Relaxed structures: SrRh6Ge3Si

One point defect at a time was put into SrRh6Ge3Si: Rh vacancy (5-fold site); Si-on-Rh antisite (5-fold site); Si interstitial. The perfect cell has 33 atoms. Its lattice was held, and the atoms relaxed.

A neutral Rh vacancy (5-fold site) in SrRh6Ge3Si (P-6m2), 33-atom cell, relaxed in r2SCAN:
32
Lattice="-7.1545 0 -3.8286 3.5772 6.196 -3.8286 3.5772 -6.196 -3.8286" pbc="T T T"
Rh 1.408 -3.256 -7.662
Si -3.567 -2.071 -7.657
Sr 0.009 0.018 -7.654
Rh 3.572 0.384 -7.659
Rh -2.124 2.91 -7.655
Si 3.573 -2.071 -7.643
Ge -1.434 -4.969 -5.768
Rh -3.55 -3.654 -5.778
Ge 0.008 -2.466 -5.768
Rh -4.945 -1.278 -5.753
Rh -2.191 -1.271 -5.777
Ge 1.416 -4.955 -5.746
Rh 3.583 -3.663 -5.709
Rh 2.212 -1.275 -5.732
Rh 4.967 -1.294 -5.707
Ge -5.015 1.226 -5.718
Ge 2.146 1.248 -5.745
Ge 5.024 1.23 -5.743
Ge -2.155 1.251 -5.74
Rh 0.008 2.541 -5.749
Ge -3.568 3.727 -5.718
Ge 3.569 3.714 -5.741
Rh -1.368 4.921 -5.743
Rh 1.38 4.918 -5.737
Rh -1.446 -3.272 -3.886
Rh 1.465 -3.293 -3.816
Si -3.574 -2.059 -3.843
Sr -0.004 0.002 -3.829
Rh -3.631 0.408 -3.824
Rh 3.584 0.378 -3.842
Rh 2.111 2.888 -3.771
Sr 3.567 6.179 -3.832

A neutral Rh vacancy (5-fold site) in SrRh6Ge3Si (P-6m2), 33-atom cell, relaxed in PBEsol:
32
Lattice="-7.1214 0 -3.8062 3.5607 6.1673 -3.8062 3.5607 -6.1673 -3.8062" pbc="T T T"
Rh 1.408 -3.246 -7.617
Si -3.538 -2.069 -7.612
Si 3.557 -2.06 -7.6
Sr 0.014 0.025 -7.61
Rh 3.556 0.387 -7.617
Rh -2.118 2.894 -7.608
Ge -1.436 -4.941 -5.746
Ge 1.419 -4.937 -5.714
Rh -3.539 -3.637 -5.741
Rh 3.564 -3.647 -5.678
Ge 0.002 -2.449 -5.745
Rh -4.923 -1.271 -5.72
Rh -2.181 -1.263 -5.74
Rh 2.2 -1.268 -5.698
Rh 4.941 -1.284 -5.678
Ge -5 1.223 -5.673
Ge -2.137 1.24 -5.705
Ge 2.132 1.239 -5.711
Ge 5.005 1.222 -5.709
Rh 0.009 2.53 -5.715
Ge -3.561 3.714 -5.673
Ge 3.554 3.702 -5.708
Rh -1.364 4.899 -5.709
Rh 1.374 4.895 -5.703
Rh -1.436 -3.26 -3.863
Rh 1.455 -3.278 -3.797
Si -3.559 -2.051 -3.819
Sr 0.002 -0.001 -3.806
Rh -3.606 0.404 -3.802
Rh 3.566 0.379 -3.815
Sr 3.546 6.143 -3.809
Rh 2.105 2.874 -3.75

A neutral Si-on-Rh antisite (5-fold site) in SrRh6Ge3Si (P-6m2), 33-atom cell, relaxed in r2SCAN:
33
Lattice="-7.1545 0 -3.8286 3.5772 6.196 -3.8286 3.5772 -6.196 -3.8286" pbc="T T T"
Rh 1.376 -3.27 -7.65
Si -1.712 -3.142 -7.657
Sr 0.045 0.056 -7.662
Rh -2.069 2.899 -7.689
Rh 3.61 0.342 -7.625
Rh -3.475 -3.667 -5.944
Rh -2.16 -1.312 -5.913
Rh 2.21 -1.263 -5.796
Ge -5.036 1.16 -5.774
Ge -2.102 1.224 -5.76
Ge -3.471 3.754 -5.79
Rh 1.39 4.912 -5.754
Ge -1.41 -5.067 -5.696
Ge 1.466 -4.988 -5.726
Ge 0.055 -2.414 -5.712
Rh -4.956 -1.282 -5.69
Ge 5.068 1.205 -5.743
Ge 2.138 1.259 -5.75
Rh 0.018 2.537 -5.731
Ge 3.555 3.715 -5.736
Rh -1.327 4.897 -5.743
Rh 3.634 -3.669 -5.573
Rh 5.015 -1.353 -5.542
Rh -1.463 -3.287 -3.895
Si -3.536 -2.065 -3.869
Rh 3.577 0.437 -3.851
Rh 1.41 -3.316 -3.806
Si 3.275 -1.891 -3.829
Sr -0.021 0.012 -3.829
Rh -3.634 0.443 -3.836
Rh 2.115 2.911 -3.762
Si 0.02 4.095 -3.788
Sr 3.551 6.129 -3.824

A neutral Si-on-Rh antisite (5-fold site) in SrRh6Ge3Si (P-6m2), 33-atom cell, relaxed in PBEsol:
33
Lattice="-7.1214 0 -3.8062 3.5607 6.1673 -3.8062 3.5607 -6.1673 -3.8062" pbc="T T T"
Rh 1.361 -3.254 -7.607
Si -1.669 -3.148 -7.612
Sr 0.04 0.051 -7.613
Rh 3.595 0.344 -7.582
Rh -2.061 2.882 -7.643
Rh -3.466 -3.648 -5.895
Rh -2.155 -1.302 -5.865
Rh 2.198 -1.256 -5.764
Ge -3.463 3.747 -5.764
Ge -1.416 -5.042 -5.655
Ge 1.463 -4.964 -5.696
Ge 0.052 -2.397 -5.67
Rh -4.935 -1.276 -5.655
Ge -5.02 1.154 -5.749
Ge -2.09 1.215 -5.722
Ge 2.123 1.247 -5.717
Ge 5.054 1.194 -5.709
Rh 0.016 2.525 -5.697
Ge 3.542 3.705 -5.701
Rh -1.322 4.875 -5.709
Rh 1.382 4.891 -5.722
Rh 3.61 -3.65 -5.554
Rh 4.987 -1.342 -5.524
Rh -1.453 -3.274 -3.865
Rh 1.406 -3.304 -3.783
Si -3.52 -2.054 -3.845
Si 3.276 -1.891 -3.806
Sr -0.02 0.012 -3.806
Rh -3.623 0.448 -3.812
Rh 3.565 0.435 -3.83
Si 0.019 4.076 -3.768
Sr 3.536 6.107 -3.805
Rh 2.109 2.895 -3.747

A neutral Si interstitial in SrRh6Ge3Si (P-6m2), 33-atom cell, relaxed in r2SCAN:
34
Lattice="-7.1545 0 -3.8286 3.5772 6.196 -3.8286 3.5772 -6.196 -3.8286" pbc="T T T"
Rh -1.457 -3.267 -7.681
Sr -0.01 -0.446 -7.657
Rh -3.542 0.406 -7.662
Rh 3.522 0.406 -7.652
Si -0.01 2.247 -7.657
Rh -2.144 3.009 -7.694
Sr -3.556 6.128 -7.675
Rh 1.438 -3.267 -7.633
Si 3.557 -2.005 -7.605
Rh -3.587 -3.793 -5.988
Rh -2.22 -1.285 -5.76
Rh 4.952 -1.282 -5.77
Rh -4.953 -1.249 -5.789
Ge -5.054 1.237 -5.776
Ge -2.126 1.184 -5.759
Ge 5.012 1.176 -5.768
Ge -3.581 3.638 -5.788
Ge -1.471 -5.012 -5.726
Ge 1.457 -4.959 -5.71
Rh 3.568 -3.664 -5.743
Ge -0.016 -2.558 -5.698
Rh 2.183 -1.282 -5.716
Ge 2.124 1.176 -5.718
Ge 3.568 3.728 -5.743
Rh -1.376 4.911 -5.725
Rh 1.356 4.947 -5.697
Rh -0.009 2.403 -5.497
Si 3.578 -2.005 -3.881
Rh 1.428 -3.278 -3.828
Rh -1.453 -3.187 -3.792
Si -3.587 -1.66 -3.829
Sr -0.041 -0.068 -3.811
Rh -3.587 0.545 -3.829
Rh 2.13 2.918 -3.829

A neutral Si interstitial in SrRh6Ge3Si (P-6m2), 33-atom cell, relaxed in PBEsol:
34
Lattice="-7.1214 0 -3.8062 3.5607 6.1673 -3.8062 3.5607 -6.1673 -3.8062" pbc="T T T"
Rh -2.125 2.994 -7.652
Rh -1.446 -3.258 -7.637
Rh 1.427 -3.257 -7.588
Si 3.537 -1.99 -7.556
Sr -0.01 -0.471 -7.612
Rh -3.522 0.412 -7.618
Rh 3.503 0.412 -7.607
Si -0.01 2.172 -7.612
Sr -3.537 6.106 -7.629
Rh -3.57 -3.748 -5.96
Rh -4.929 -1.242 -5.76
Ge -3.562 3.627 -5.758
Ge -1.469 -4.986 -5.695
Ge 1.455 -4.941 -5.677
Rh 3.551 -3.642 -5.709
Ge -0.018 -2.54 -5.66
Rh -2.206 -1.277 -5.728
Rh 2.168 -1.271 -5.681
Rh 4.934 -1.271 -5.738
Ge -5.035 1.226 -5.742
Ge -2.11 1.182 -5.724
Ge 2.108 1.178 -5.684
Ge 4.994 1.178 -5.734
Ge 3.551 3.726 -5.709
Rh -1.373 4.891 -5.69
Rh 1.349 4.926 -5.659
Rh -0.01 2.419 -5.458
Si 3.565 -1.99 -3.863
Rh 1.418 -3.262 -3.805
Rh -1.454 -3.173 -3.767
Si -3.57 -1.689 -3.806
Sr -0.043 -0.062 -3.789
Rh -3.57 0.529 -3.806
Rh 2.124 2.905 -3.807
